Relaxed surfaces of Ca2Bi3K3Sr2F20 (Amm2)

Miller indices refer to the conventional cell with roughly a = 5.8 Å, b = 5.7 Å, c = 28.2 Å. A slab's termination, or an adsorbate's site, needn't be the most stable one. Unless it was free, the lattice is the bulk crystal's, which may come from another functional.

A (115) slab (12 Bi, 8 Ca, 80 F, 12 K and 8 Sr atoms), relaxed in r2SCAN with the first 60 atoms held:
120
Lattice="8.1588 0 0 1.8823 17.3918 0 0 0 27.3993" pbc="T T F"
F 5.802 10.626 11.084
F 7.935 14.156 11.096
F 0.046 0.196 11.249
F 3.845 0.202 11.241
F 5.985 3.809 11.166
F 3.778 7.038 11.158
F 8.146 7.036 11.16
F 1.979 10.479 11.288
F 3.863 13.984 11.333
F 1.922 3.643 11.395
Ca 3.954 4.784 12.046
Ca 8.033 4.788 12.049
Bi 1.882 8.2 12.001
K 5.962 8.204 12.004
Bi 3.891 11.713 12.026
K 7.97 11.704 12.019
Bi 1.945 1.368 12.091
K 6.025 1.369 12.092
Sr 1.819 15.231 12.054
Sr 5.899 15.236 12.058
F 1.91 5.926 12.694
F 3.794 9.431 12.736
F 3.852 16.477 12.784
F 3.843 2.534 12.927
F 8.206 2.527 12.937
F 5.997 5.757 12.928
F 8.129 9.283 12.94
F 1.997 12.873 12.867
F 5.784 12.875 12.865
F 7.946 16.313 13.011
F 1.786 8.235 14.388
F 3.918 11.764 14.4
F 1.968 1.417 14.47
F 4.129 4.645 14.465
F 7.92 4.646 14.462
F 1.711 15.202 14.545
F 6.121 8.087 14.592
F 8.005 11.593 14.637
F 6.071 15.196 14.553
F 6.064 1.251 14.699
K 1.945 5.812 15.308
Bi 6.025 5.808 15.305
K 3.954 9.312 15.323
Bi 8.033 9.322 15.33
Ca 4.016 2.396 15.353
Ca 8.096 2.393 15.35
Sr 1.882 12.844 15.362
Sr 5.962 12.839 15.359
K 3.891 16.369 15.396
Bi 7.97 16.368 15.395
F 6.052 3.534 15.999
F 7.937 7.039 16.04
F 7.994 14.086 16.088
F 4.19 0.135 16.241
F 7.986 0.142 16.232
F 1.98 3.365 16.232
F 4.113 6.892 16.244
F 1.768 10.483 16.169
F 6.139 10.482 16.172
F 3.929 13.921 16.315
F 9.552 13.152 7.75
F 6.086 12.832 7.839
F 3.792 16.735 7.837
F 4.245 2.591 7.902
F 7.739 2.588 7.902
F 1.885 6.319 8.011
F 4.128 9.289 7.955
F 7.735 9.27 8.048
F 7.868 16.413 7.963
F 5.989 6.054 8.123
K 1.817 10.615 8.49
K 3.793 14.133 8.46
K 1.911 3.763 8.554
Sr 3.935 0.239 8.746
Sr 8.051 0.237 8.746
Bi 5.896 10.472 8.806
Bi 7.863 14.073 8.778
Bi 5.989 3.705 8.867
Ca 3.875 7.115 8.856
Ca 8.049 7.105 8.855
F 5.898 8.33 9.549
F 7.797 11.844 9.49
F 5.997 1.516 9.566
F 4.005 11.66 9.609
F 5.921 15.289 9.586
F 9.773 15.269 9.571
F 1.923 1.399 9.728
F 4.057 4.869 9.677
F 7.921 4.857 9.685
F 1.872 8.248 9.703
F 3.999 2.297 17.712
F 8.28 2.321 17.722
F 5.936 5.834 17.708
F 8.043 9.279 17.689
F 7.987 16.317 17.698
F 2.062 5.641 17.835
F 2.051 12.845 17.849
F 5.813 12.846 17.848
F 3.911 16.219 17.844
F 3.978 9.183 17.856
Ca 4.131 0.068 18.54
Ca 8.098 0.054 18.545
Bi 2.016 3.443 18.539
Bi 4.004 6.968 18.559
Bi 3.929 14.09 18.593
Sr 1.916 10.448 18.669
Sr 6.002 10.452 18.67
K 6.109 3.435 18.863
K 8.086 6.876 18.857
K 8.006 13.959 18.92
F 2.027 1.115 19.263
F 6.122 0.863 19.386
F 3.95 11.651 19.448
F 2.113 15.297 19.408
F 5.729 15.304 19.404
F 3.841 4.748 19.509
F 2.226 8.083 19.474
F 5.718 8.072 19.534
F 8.036 11.365 19.543
F 8.502 4.339 19.608

A (110) slab (15 Bi, 10 Ca, 100 F, 15 K and 10 Sr atoms), relaxed in r2SCAN:
150
Lattice="8.1588 0 0 0 28.1772 0 0 0 24.0101" pbc="T T F"
F 7.637 4.027 7.616
F 0.006 7.239 7.615
F 4.08 9.651 7.627
F 7.734 18.394 7.694
K 1.918 19.697 7.737
K 1.898 2.75 7.798
K 6.076 25.423 7.836
F 0.01 15.145 7.887
F 4.15 21.108 7.948
F 0.244 24.066 7.914
F 3.731 24.069 7.894
F 4.188 4.196 7.996
F 4.01 6.95 8.047
Sr 6.106 8.398 8.007
Sr 2.018 8.456 7.981
F 4.149 13.288 7.965
F 3.359 15.878 8.019
Bi 6.058 19.756 8.04
F 7.862 21.107 7.965
Bi 6.019 2.638 8.082
F 8.135 9.895 8.095
F 8.145 12.607 8.138
F 4.177 18.323 8.094
Bi 1.994 25.498 8.101
F 4.042 1.397 8.213
F 7.902 1.417 8.224
Ca 6.285 13.983 8.231
F 0.095 26.807 8.172
F 3.896 26.772 8.188
Ca 1.983 14.136 8.268
K 8.113 5.53 9.734
F 6.002 3.962 9.781
K 4.076 11.307 9.783
F 5.852 15.416 9.842
K 8.071 16.899 9.849
F 6.015 18.49 9.808
F 6.065 21.131 9.822
F 1.995 24.134 9.825
F 6.029 1.312 9.902
Bi 3.974 5.541 9.893
F 2.144 6.966 9.922
F 5.966 6.965 9.942
Bi 3.894 16.92 9.894
Sr 4.025 22.588 9.852
Sr 8.104 22.603 9.881
F 1.985 26.81 9.901
F 2.143 4.158 9.951
F 1.906 9.827 9.98
F 6.228 9.831 9.977
Bi 8.151 11.244 10.032
F 1.891 12.719 10.026
F 2.109 18.292 9.963
F 6.07 24.005 10.025
Ca 4.023 28.167 9.992
Ca 8.081 28.155 10.01
F 6.27 12.729 10.092
F 1.972 21.147 10.071
F 6.078 26.853 10.138
F 1.952 1.295 10.167
F 2.098 15.427 10.182
F 3.888 4.17 11.889
F 4.032 6.96 11.858
F 8.131 9.803 11.917
F 0.015 12.699 11.923
F 4.141 15.379 11.924
F 3.852 18.353 11.901
F 0.103 1.319 12.019
F 3.914 1.319 11.991
Bi 2.008 2.681 12.005
K 6.088 2.766 12.005
Sr 2.008 8.37 12.005
Sr 6.088 8.355 12.005
Ca 2.008 14.041 12.005
Ca 6.088 14.138 12.005
K 6.088 19.746 12.005
Bi 2.008 19.806 12.005
F 0.138 21.215 12.015
F 3.878 21.215 11.995
F 4.204 23.983 12.008
F 7.971 23.983 12.002
K 2.008 25.413 12.005
Bi 6.088 25.425 12.005
F 4.176 26.849 12.007
F 7.999 26.849 12.003
F 0.129 4.17 12.121
F 4.044 9.803 12.094
F 4.002 12.699 12.087
F 8.035 15.379 12.086
F 0.165 18.353 12.109
F 8.143 6.96 12.152
F 2.064 1.295 13.843
F 1.918 15.427 13.828
F 5.905 12.729 13.918
F 2.044 21.147 13.939
F 6.097 26.853 13.872
F 2.111 9.827 14.03
F 5.947 9.831 14.033
Bi 4.024 11.244 13.978
F 2.126 12.719 13.985
F 1.908 18.292 14.048
F 6.106 24.005 13.985
Ca 4.094 28.155 14
Ca 8.152 28.167 14.018
F 6.146 1.312 14.108
F 1.873 4.158 14.059
Bi 0.043 5.541 14.117
F 1.872 6.966 14.088
F 6.209 6.965 14.068
Bi 0.123 16.92 14.116
Sr 4.071 22.603 14.129
F 2.031 26.81 14.11
F 6.173 3.962 14.229
K 8.1 11.307 14.227
F 6.323 15.416 14.168
K 4.105 16.899 14.161
F 6.161 18.49 14.202
F 6.11 21.131 14.189
Sr 8.15 22.588 14.158
F 2.021 24.134 14.185
K 4.062 5.53 14.276
Ca 2.034 14.136 15.742
F 4.273 1.417 15.786
F 8.134 1.397 15.797
Ca 5.89 13.983 15.779
F 0.121 26.772 15.822
F 3.921 26.807 15.838
Bi 6.156 2.638 15.928
F 4.04 9.895 15.915
F 4.031 12.607 15.872
F 7.998 18.323 15.916
Bi 2.023 25.498 15.909
F 7.987 4.196 16.014
F 0.006 6.95 15.963
Sr 6.07 8.398 16.003
Sr 1.999 8.456 16.029
F 8.026 13.288 16.046
F 0.658 15.878 15.992
Bi 6.117 19.756 15.97
F 4.313 21.107 16.045
F 4.007 15.145 16.123
F 8.025 21.108 16.062
F 0.285 24.069 16.116
F 3.772 24.066 16.096
K 2.118 2.75 16.212
K 6.099 25.423 16.174
F 4.441 18.394 16.316
K 2.098 19.697 16.273
F 4.538 4.027 16.394
F 4.01 7.239 16.395
F 8.095 9.651 16.384

A (001) slab (3 Bi, 2 Ca, 20 F, 3 K and 2 Sr atoms), relaxed in r2SCAN with the first 12 atoms held:
30
Lattice="5.7245 0 0 0 5.8135 0 0 0 29.6486" pbc="T T F"
Sr 0 0 12.085
Sr 2.862 2.907 12.079
F 1.336 1.557 13.516
F 4.388 1.557 13.516
F 1.336 4.257 13.516
F 4.388 4.257 13.516
K 2.862 0 14.96
Bi 0 2.907 14.959
F 1.336 1.559 16.394
F 4.388 1.559 16.394
F 1.336 4.255 16.394
F 4.388 4.255 16.394
F 0.766 0.047 8.387
F 2.809 2.108 8.386
K 0.003 2.91 8.991
Bi 2.712 0.16 9.274
F 1.543 1.334 10.66
F 4.177 1.315 10.66
F 4.284 4.377 10.665
F 1.571 4.497 10.66
Ca 0.054 0.064 17.706
Ca 2.809 2.858 17.71
F 4.172 1.331 19.007
F 1.45 1.44 19.008
F 1.545 4.507 18.994
F 4.181 4.49 18.955
Bi 3.044 5.63 20.367
K 5.721 2.94 20.65
F 2.941 3.665 21.226
F 5.003 5.697 21.237

A (113) slab (9 Bi, 6 Ca, 60 F, 9 K and 6 Sr atoms), relaxed in r2SCAN with the first 34 atoms held:
90
Lattice="8.1588 0 0 -2.1341 15.3598 0 0 0 27.3395" pbc="T T F"
F 3.977 14.219 11.521
F 3.92 4.687 11.846
F -0.086 14.106 11.781
F 0.096 4.587 12.077
Ca 0 0.005 12.173
Ca 4.079 0.001 12.172
F 1.836 10.713 12.371
F 6.197 10.709 12.38
F 2.036 1.256 12.559
F 6.123 1.141 12.824
F 4.044 7.324 12.969
Bi -0.063 12.034 12.95
K 4.016 12.035 12.951
F -0.028 7.208 13.237
F 6.198 13.348 13.527
F 1.835 13.353 13.516
F 1.912 3.875 13.717
Sr 2.008 8.586 13.676
Sr 6.088 8.58 13.674
F 6.247 3.775 13.947
F -0.039 9.954 14.118
Bi 0 5.139 14.403
K 4.079 5.128 14.398
F 4.055 9.843 14.375
F 4.255 0.385 14.563
F 8.046 0.386 14.561
F 1.894 6.454 14.972
F 6.265 6.453 14.975
K 2.071 1.707 15.136
Bi 6.151 1.702 15.134
F -0.04 12.594 15.263
F 4.056 12.482 15.522
F -0.096 3.063 15.587
F 4.239 2.962 15.818
F 4.603 15.004 7.716
F 2.004 0.488 7.888
F 2.306 12.221 8.532
F 5.767 12.206 8.575
Ca -0.015 1.239 8.652
Ca 3.842 1.489 8.73
F 6.01 2.113 8.74
K -0.039 13.477 8.923
F 1.962 2.755 9.138
F -0.066 9.089 9.211
Bi 4.07 13.481 9.28
F 4.007 8.755 9.39
F 2.091 14.918 9.75
F 5.66 5.678 9.858
Sr 1.947 10.178 9.923
Sr 6.086 10.155 9.932
F 6.011 14.754 9.948
F 2.111 5.386 10.16
K -0.112 6.749 10.422
F 4.035 11.45 10.473
F -0.065 11.509 10.611
Bi 3.995 6.786 10.721
F 0.083 1.951 10.838
F 3.91 2.001 10.905
K 6.093 3.385 11.208
F 2.049 8.115 11.252
F 5.881 8.066 11.254
Bi 1.983 3.379 11.397
Ca 2.033 13.728 15.931
Ca 6.073 13.721 15.909
F 2.184 9.035 16.095
F 5.946 9.038 16.088
F 4.07 15.03 16.311
F -0.029 14.949 16.536
Bi 4.058 10.42 16.591
F 0.008 5.607 16.718
F 4.128 5.596 16.899
K -0.02 10.384 16.86
F 2.223 11.668 17.085
F 5.886 11.676 17.094
Sr 2.046 6.945 17.43
Sr 6.144 6.967 17.428
F 6.072 2.308 17.503
F 2.134 2.034 17.634
F 4.083 8.324 17.966
Bi 4.17 3.567 18.065
F 0.015 8.021 18.116
F -1.856 14.366 18.146
F 1.938 14.41 18.111
K 0.051 3.557 18.394
Bi 2.104 0.166 18.698
F 2.354 4.826 18.722
F 5.831 4.839 18.825
K 6.231 0.157 18.988
F 3.975 1.695 19.446
F 0.445 1.287 19.613
